Relaxed surfaces of SbILa4O4 (P-1)

Miller indices refer to the conventional cell with roughly a = 8.3 Å, b = 9.3 Å, c = 7.2 Å, alpha = 97.4°, beta = 106.7°, gamma = 116.6°. A slab's termination, or an adsorbate's site, needn't be the most stable one. Unless it was free, the lattice is the bulk crystal's, which may come from another functional.

A (001) slab (4 I, 16 La, 16 O and 4 Sb atoms), relaxed in r2SCAN+D4:
40
Lattice="8.2918 0 0 4.139 8.273 0 0 0 28.8033" pbc="T T F"
I 4.16 1.849 7.979
Sb 4.168 6.327 8.203
La 2.244 4.176 9.899
La 6.091 4.247 9.925
La 6.175 8.175 9.981
La 10.446 8.244 9.957
O 8.319 4.186 10.836
O 2.083 2.045 11.035
O 6.246 2.124 11.041
O 10.351 6.192 11.12
O 8.308 8.185 11.085
O 8.32 0.084 11.222
O 4.165 4.094 11.22
O 6.255 6.178 11.3
La 8.315 2.168 12.241
La 4.167 1.997 12.272
La 4.069 6.226 12.324
La 8.398 6.163 12.323
Sb 6.207 0.119 14.409
Sb 2.053 4.017 14.394
I 6.193 4.23 14.399
I 6.206 8.18 14.404
La 4.093 2.14 16.531
La 4.001 6.246 16.481
La 8.329 6.184 16.479
La 8.236 1.969 16.562
O 6.144 6.231 17.504
O 4.094 0.042 17.583
O 8.232 4.053 17.582
O 4.091 4.224 17.718
O 10.339 6.218 17.683
O 2.014 2.013 17.762
O 6.177 2.092 17.768
O 12.371 8.223 17.967
La 6.223 4.234 18.823
La 10.244 4.165 18.846
La 6.307 8.163 18.878
La 10.154 8.234 18.905
Sb 8.231 6.082 20.6
I 4.1 2.287 20.824

A (001) slab (4 I, 16 La, 16 O and 4 Sb atoms), relaxed in r2SCAN+D4 with the first 16 atoms held:
40
Lattice="8.2918 0 0 4.139 8.273 0 0 0 26.7055" pbc="T T F"
Sb 6.198 0.092 12.304
Sb 2.062 4.044 12.303
I 6.21 4.245 12.303
I 6.189 8.164 12.304
La 8.266 2.031 14.408
La 4.119 2.106 14.423
La 4.026 6.166 14.42
La 8.365 6.242 14.401
O 8.266 4.139 15.523
O 6.196 6.2 15.5
O 4.125 0.041 15.595
O 2.049 2.027 15.594
O 6.196 2.117 15.592
O 4.117 8.225 15.596
O 4.117 4.141 15.689
O 10.338 6.202 15.665
La 6.209 0.042 7.903
La 2.058 4.095 7.902
La 6.206 4.186 7.912
La 6.201 8.223 7.913
O 10.349 6.205 8.941
O 2.06 2.016 9.019
O 6.207 2.121 9.019
O 4.132 4.139 9.015
O 8.278 4.139 9.02
O 8.274 8.27 9.019
O 12.419 8.27 9.021
O 6.203 6.204 9.139
La 4.133 2.069 10.259
La 8.28 2.069 10.26
La 4.023 6.202 10.268
La 8.383 6.205 10.268
La 6.182 0.016 16.826
La 10.29 4.111 16.84
La 6.237 4.181 16.813
La 6.213 8.208 16.798
I 4.106 1.974 18.722
I 4.113 6.385 18.734
Sb 8.25 5.88 19.026
Sb 8.238 3.167 19.364

A (01-1) slab (4 I, 16 La, 16 O and 4 Sb atoms), relaxed in r2SCAN+D4:
40
Lattice="8.2918 0 0 2.0533 9.045 0 0 0 26.2335" pbc="T T F"
O 6.23 3.76 7.845
O 2.054 3.702 8.01
I 6.198 7.847 8.167
La 6.269 1.493 8.588
La 4.154 4.566 8.586
La 8.28 4.625 8.6
La 2.017 1.462 8.668
Sb 2.054 7.549 8.765
O 4.16 2.316 9.319
O 8.27 2.396 9.384
O 6.199 0.956 10.85
O 2.08 1.083 10.95
Sb 6.192 4.862 11.449
La 4.12 7.764 11.521
La 8.274 7.713 11.565
La 8.197 1.813 11.72
La 4.233 1.87 11.702
I 2.047 4.709 11.691
O 6.196 8.652 12.331
O 2.053 8.606 12.42
O 4.121 7.179 13.814
O 8.269 7.133 13.903
I 2.074 2.031 14.543
La 4.215 4.927 14.514
La 8.179 4.87 14.531
La 2.054 8.021 14.713
La 6.192 8.072 14.669
Sb 6.221 1.877 14.784
O 2.041 5.656 15.283
O 6.213 5.784 15.384
O 4.142 4.344 16.849
O 8.252 4.424 16.914
Sb 4.12 8.236 17.469
La 4.132 2.115 17.633
La 8.258 2.174 17.648
La 6.143 5.247 17.645
La 2.104 5.278 17.566
I 8.267 7.938 18.067
O 2.066 3.038 18.224
O 6.182 2.98 18.389

A (021) slab (8 I, 32 La, 32 O and 8 Sb atoms), relaxed in r2SCAN+D4:
80
Lattice="8.2918 0 0 0.0185 18.0902 0 0 0 26.2681" pbc="T T F"
O 2.077 2.034 7.882
O 8.292 10.953 7.856
O 4.119 11.012 8.02
O 6.191 1.848 8.066
I 8.228 6.876 8.167
I 6.206 16.01 8.479
La 0.112 1.118 8.642
La 6.153 4.135 8.629
La 2.052 10.076 8.602
La 6.217 10.158 8.603
La 0.057 13.219 8.601
La 3.999 1.057 8.661
La 2.116 4.273 8.684
La 4.065 13.251 8.679
Sb 2.055 16.154 8.672
Sb 4.113 7.179 8.789
O 8.288 3.37 9.343
O 6.223 12.42 9.324
O 4.12 3.288 9.414
O 2.043 12.3 9.399
O 6.214 4.629 10.886
O 8.291 13.753 10.864
O 2.042 4.723 10.958
O 4.121 13.627 10.964
I 6.195 0.729 11.462
La 6.195 6.972 11.526
Sb 8.265 9.863 11.464
La 4.036 15.985 11.525
La 2.057 7.017 11.62
La 0.1 16.044 11.56
Sb 2.048 0.995 11.672
La 8.275 3.828 11.73
I 4.126 10.01 11.713
La 1.962 12.831 11.745
La 6.292 12.904 11.697
La 4.13 3.879 11.754
O 6.212 15.181 12.295
O 8.27 6.092 12.364
O 2.065 15.082 12.447
O 4.128 6.138 12.453
O 6.199 7.619 13.821
O 4.136 16.563 13.816
O 8.285 16.608 13.904
O 2.052 7.52 13.973
La 4.116 0.732 14.515
La 8.263 0.782 14.538
La 6.302 9.87 14.523
Sb 6.198 3.616 14.597
La 1.972 9.797 14.571
I 4.138 12.691 14.556
La 6.207 15.684 14.648
La 4.228 6.715 14.743
La 8.165 6.656 14.708
La 2.069 15.729 14.742
I 2.05 3.882 14.806
Sb 8.291 12.838 14.804
O 4.143 9.074 15.304
O 6.222 17.978 15.31
O 8.265 8.948 15.404
O 2.05 18.072 15.382
O 8.25 1.24 16.925
O 4.126 1.322 16.854
O 2.041 10.281 16.944
O 6.221 10.401 16.869
Sb 4.152 15.522 17.479
La 6.13 0.337 17.584
La 2.093 0.476 17.639
La 8.134 3.493 17.626
La 4.247 3.554 17.607
Sb 6.209 6.547 17.596
La 4.199 9.45 17.589
La 8.207 9.482 17.667
La 2.047 12.543 17.665
La 6.212 12.625 17.666
I 2.058 6.691 17.789
I 0.036 15.824 18.101
O 2.054 2.762 18.202
O 4.145 11.689 18.248
O 6.169 2.577 18.386
O 8.264 11.748 18.412

A (10-1) slab (4 I, 16 La, 16 O and 4 Sb atoms), relaxed in r2SCAN+D4:
40
Lattice="9.2568 0 0 -4.6241 8.0403 0 0 0 26.9859" pbc="T T F"
O 3.73 1.616 7.916
I 4.334 5.561 7.994
La 1.96 3.01 8.158
O 1.057 1.094 8.566
La -1.847 7.59 8.719
La 5.519 2.046 9.277
O 7.193 0.57 9.482
Sb -0.926 4.352 9.569
O 4.569 0.024 10.132
La 1.811 6.565 10.268
La -0.105 1.022 10.56
O -2.846 7.526 10.813
Sb 2.89 3.223 11.262
La 5.49 5.525 11.659
O 3.677 7.052 11.67
La -1.008 7.979 12.286
O 0.896 6.547 12.426
I 6.562 2.185 12.792
La -0.01 4.488 13.091
O -1.911 5.942 13.096
O 4.649 5.408 13.89
La 2.749 6.862 13.895
I 0.8 1.125 14.193
O 1.842 4.803 14.56
La 3.747 3.371 14.7
O -0.938 4.298 15.316
La -2.751 5.825 15.327
Sb 4.472 0.087 15.724
O 5.584 3.824 16.173
La 7.467 2.288 16.426
La 0.928 4.785 16.718
O 2.794 3.286 16.854
Sb 3.665 6.998 17.417
O 0.169 2.74 17.503
La 1.844 1.264 17.709
La 4.585 3.76 18.267
O 6.306 2.215 18.42
La 5.402 0.3 18.828
I -1.595 5.789 18.992
O 3.632 1.693 19.07
